Relaxed surfaces of Sc2CO (P-6m2)

Miller indices refer to the conventional cell with roughly a = 3.8 Å, c = 4.5 Å. A slab's termination, or an adsorbate's site, needn't be the most stable one. Unless it was free, the lattice is the bulk crystal's, which may come from another functional.

A (10-10) slab (5 C, 5 O and 10 Sc atoms), relaxed in r2SCAN with the first 8 atoms held:
20
Lattice="3.7951 0 0 0 4.4933 0 0 0 29.1421" pbc="T T F"
C 1.898 0 11.832
Sc 1.898 2.247 11.832
Sc 1.898 0 14.023
O 1.898 2.247 14.023
C 0 0 15.119
Sc 0 2.247 15.119
Sc 0 0 17.31
O 0 2.247 17.31
Sc 1.898 0 7.582
O 1.898 2.247 7.668
C 0 0 8.529
Sc 0 2.247 8.578
O 0 2.247 10.748
Sc 0 0 10.776
C 1.898 0 18.389
Sc 1.898 2.247 18.407
Sc 1.898 0 20.617
O 1.898 2.247 20.582
Sc 0 2.247 21.639
C 0 0 21.661

A (0001) slab (3 C, 3 O and 6 Sc atoms), relaxed in r2SCAN with the first 4 atoms held:
12
Lattice="3.7951 0 0 -1.8975 3.2866 0 0 0 26.1333" pbc="T T F"
C 1.898 1.096 11.943
Sc 0 2.191 11.943
Sc 1.898 1.096 14.19
O 0 2.191 14.19
Sc 0 2.191 7.386
C 1.898 1.096 7.515
Sc 1.898 1.096 9.634
O 0 2.191 9.712
Sc 0 2.191 16.417
C 1.898 1.096 16.543
Sc 1.898 1.096 18.599
O 0 2.191 18.722

A (11-20) slab (7 C, 7 O and 14 Sc atoms), relaxed in r2SCAN:
28
Lattice="4.4933 0 0 0 6.5733 0 0 0 26.2852" pbc="T T F"
C 0 5.519 7.444
Sc 0 1.058 7.53
Sc 2.247 5.536 7.509
O 2.247 1.022 7.626
C 0 2.184 9.342
Sc 0 4.392 9.325
O 2.247 4.395 9.349
Sc 2.247 2.188 9.356
C 0 5.478 11.241
Sc 2.247 5.478 11.243
Sc 0 1.091 11.252
O 2.247 1.096 11.256
C 0 2.193 13.143
Sc 2.247 2.193 13.143
Sc 0 4.385 13.143
O 2.247 4.383 13.143
Sc 0 1.091 15.033
O 2.247 1.096 15.029
C 0 5.478 15.044
Sc 2.247 5.478 15.042
C 0 2.184 16.944
Sc 2.247 2.188 16.929
O 2.247 4.395 16.936
Sc 0 4.392 16.96
O 2.247 1.022 18.659
Sc 0 1.058 18.755
C 0 5.519 18.842
Sc 2.247 5.536 18.776

A (21-30) slab (9 C, 9 O and 18 Sc atoms), relaxed in r2SCAN with the first 12 atoms held:
36
Lattice="4.4933 0 0 0 10.0408 0 0 0 25.2519" pbc="T T F"
Sc 0 8.606 11.177
O 2.247 8.606 11.177
C 0 6.455 11.591
Sc 2.247 6.455 11.591
Sc 0 2.152 12.419
O 2.247 2.152 12.419
C 0 0 12.833
Sc 2.247 0 12.833
Sc 0 5.738 13.661
O 2.247 5.738 13.661
C 0 3.586 14.075
Sc 2.247 3.586 14.075
Sc 0 7.774 7.596
O 2.247 7.779 7.671
C 0 5.695 7.861
Sc 2.247 5.73 7.937
Sc 0 1.439 8.766
O 2.247 1.39 8.836
Sc 2.247 9.335 9.111
C 0 9.351 9.058
Sc 0 4.998 9.946
O 2.247 4.999 9.954
C 0 2.832 10.319
Sc 2.247 2.836 10.361
Sc 0 9.366 14.939
O 2.247 9.373 14.89
C 0 7.195 15.29
Sc 2.247 7.201 15.298
O 2.247 2.892 16.142
Sc 0 2.885 16.197
Sc 2.247 0.761 16.531
C 0 0.725 16.587
O 2.247 6.437 17.221
Sc 0 6.497 17.313
C 0 4.445 17.737
Sc 2.247 4.429 17.708

A (10-10) slab (3 C, 3 O and 6 Sc atoms), relaxed in RPBE with the first 6 atoms held:
12
Lattice="3.8403 0 0 0 4.5408 0 0 0 22.6602" pbc="T T F"
Sc 1.92 0 6.324
O 1.92 2.27 6.378
C 0 0 7.257
Sc 0 2.27 7.316
Sc 0 0 9.526
O 0 2.27 9.526
C 1.92 0 10.575
Sc 1.92 2.27 10.619
O 1.92 2.27 12.808
Sc 1.92 0 12.855
C 0 0 13.898
Sc 0 2.27 13.876

A (10-10) slab with N added as an adsorbate (6 C, 1 N, 6 O and 12 Sc atoms), relaxed in RPBE with the first 12 atoms held:
25
Lattice="3.8403 4.5408 0 -3.8403 4.5408 0 0 0 22.6602" pbc="T T F"
Sc -1.92 4.541 6.324
Sc 1.92 4.541 6.324
O -1.92 2.27 6.378
O 1.92 2.27 6.378
C 0 0 7.257
Sc 0 2.27 7.316
C 0 4.541 7.257
Sc 0 6.811 7.316
Sc 0 0 9.526
O 0 2.27 9.526
Sc 0 4.541 9.526
O 0 6.811 9.526
Sc -1.919 2.274 10.597
Sc 1.92 2.274 10.597
C -1.919 4.536 10.61
C 1.919 4.536 10.609
O -1.922 2.279 12.84
O 1.928 2.28 12.838
Sc -1.928 4.548 12.767
Sc 1.934 4.549 12.766
C 0.004 4.559 13.798
Sc 0.003 6.685 13.839
Sc 0.004 2.409 13.86
C 0.008 8.917 14.65
N 0.021 0.838 15.356

A (10-10) slab with N added as an adsorbate (6 C, 1 N, 6 O and 12 Sc atoms), relaxed in RPBE with the first 12 atoms held:
25
Lattice="3.8403 4.5408 0 -3.8403 4.5408 0 0 0 22.6602" pbc="T T F"
Sc -1.92 4.541 6.324
Sc 1.92 4.541 6.324
O -1.92 2.27 6.378
O 1.92 2.27 6.378
C 0 0 7.257
Sc 0 2.27 7.316
C 0 4.541 7.257
Sc 0 6.811 7.316
Sc 0 0 9.526
O 0 2.27 9.526
Sc 0 4.541 9.526
O 0 6.811 9.526
Sc 1.934 2.287 10.564
C -1.934 4.533 10.584
C 1.925 4.541 10.624
Sc 1.926 6.793 10.682
O -1.751 6.794 12.646
Sc -2.02 4.707 12.768
O 1.841 6.744 12.8
Sc 1.915 4.394 12.904
C -0.089 4.492 13.832
Sc -0.019 6.657 13.817
C -0.045 8.934 14.359
Sc -0.928 2.738 14.554
N -2.852 3.782 14.878

A (10-10) slab (6 C, 6 O and 12 Sc atoms), relaxed in RPBE with the first 12 atoms held:
24
Lattice="3.8403 4.5408 0 -3.8403 4.5408 0 0 0 22.6602" pbc="T T F"
Sc -1.92 4.541 6.324
Sc 1.92 4.541 6.324
O -1.92 2.27 6.378
O 1.92 2.27 6.378
C 0 0 7.257
Sc 0 2.27 7.316
C 0 4.541 7.257
Sc 0 6.811 7.316
Sc 0 0 9.526
O 0 2.27 9.526
Sc 0 4.541 9.526
O 0 6.811 9.526
Sc -1.92 2.27 10.619
Sc 1.92 2.27 10.619
C -1.92 4.541 10.575
C 1.92 4.541 10.575
O 1.913 2.27 12.804
O 1.913 6.811 12.804
Sc -1.928 4.541 12.853
Sc 1.912 4.541 12.853
Sc -0.008 2.271 13.875
C -0.008 4.54 13.898
C 3.832 4.54 13.898
Sc -0.008 6.812 13.875

A (11-20) slab (4 C, 4 O and 8 Sc atoms), relaxed in RPBE:
16
Lattice="4.5408 0 0 0 6.6516 0 0 0 20.6605" pbc="T T F"
C 0 2.263 7.445
Sc 2.27 2.285 7.508
Sc 0 4.389 7.55
O 2.27 4.366 7.622
Sc 0 1.115 9.338
O 2.27 1.118 9.351
C 0 5.533 9.374
Sc 2.27 5.537 9.379
C 0 2.207 11.286
Sc 2.27 2.212 11.282
Sc 0 4.441 11.323
O 2.27 4.444 11.31
O 2.27 1.04 13.038
Sc 0 1.063 13.111
C 0 5.589 13.216
Sc 2.27 5.611 13.153

A (11-20) slab with N added as an adsorbate (8 C, 1 N, 8 O and 16 Sc atoms), relaxed in RPBE with the first 16 atoms held:
33
Lattice="4.5408 6.6516 0 -4.5408 6.6516 0 0 0 20.6605" pbc="T T F"
C 0 2.263 6.195
C 0 8.915 6.195
Sc 0 4.389 6.3
Sc -2.27 8.937 6.258
Sc 2.27 8.937 6.258
Sc 0 11.041 6.3
O -2.27 4.366 6.372
O 2.27 4.366 6.372
Sc 0 1.115 8.088
Sc -2.27 5.537 8.129
C 0 5.533 8.124
Sc 2.27 5.537 8.129
O -2.27 7.77 8.101
Sc 0 7.767 8.088
O 2.27 7.77 8.101
C 0 12.184 8.124
C -0.008 2.243 10.025
O -2.26 4.488 10.048
Sc -2.287 8.877 10.021
C -0.011 8.903 9.988
Sc 2.275 8.878 10.022
Sc -0.011 4.459 10.059
O 2.281 4.485 10.102
Sc 0.011 11.071 10.077
O 2.249 7.697 11.734
Sc 0.004 1.059 11.82
O -2.273 7.726 11.754
Sc -2.217 5.597 11.934
Sc 2.139 5.652 11.916
Sc -0.03 7.839 11.863
C -0.004 5.665 11.975
C 0.012 12.239 12.305
N 0.398 11.009 12.439

A (11-20) slab with N added as an adsorbate (8 C, 1 N, 8 O and 16 Sc atoms), relaxed in RPBE with the first 16 atoms held:
33
Lattice="4.5408 6.6516 0 -4.5408 6.6516 0 0 0 20.6605" pbc="T T F"
C 0 2.263 6.195
C 0 8.915 6.195
Sc 0 4.389 6.3
Sc -2.27 8.937 6.258
Sc 2.27 8.937 6.258
Sc 0 11.041 6.3
O -2.27 4.366 6.372
O 2.27 4.366 6.372
Sc 0 1.115 8.088
Sc -2.27 5.537 8.129
C 0 5.533 8.124
Sc 2.27 5.537 8.129
O -2.27 7.77 8.101
Sc 0 7.767 8.088
O 2.27 7.77 8.101
C 0 12.184 8.124
C 0 2.256 9.979
Sc -2.259 8.879 10.017
C 0 8.91 10.019
Sc 2.259 8.879 10.017
Sc 0 4.419 10.084
O -2.272 4.504 10.087
O 2.272 4.504 10.087
Sc 0 11.12 10.063
O -2.283 7.709 11.733
O 2.283 7.709 11.733
Sc 0 7.74 11.824
Sc 0 1.198 11.857
Sc -2.359 5.624 11.932
Sc 2.359 5.624 11.932
C 0 12.328 11.991
C 0 5.64 12.314
N 0 4.356 12.429
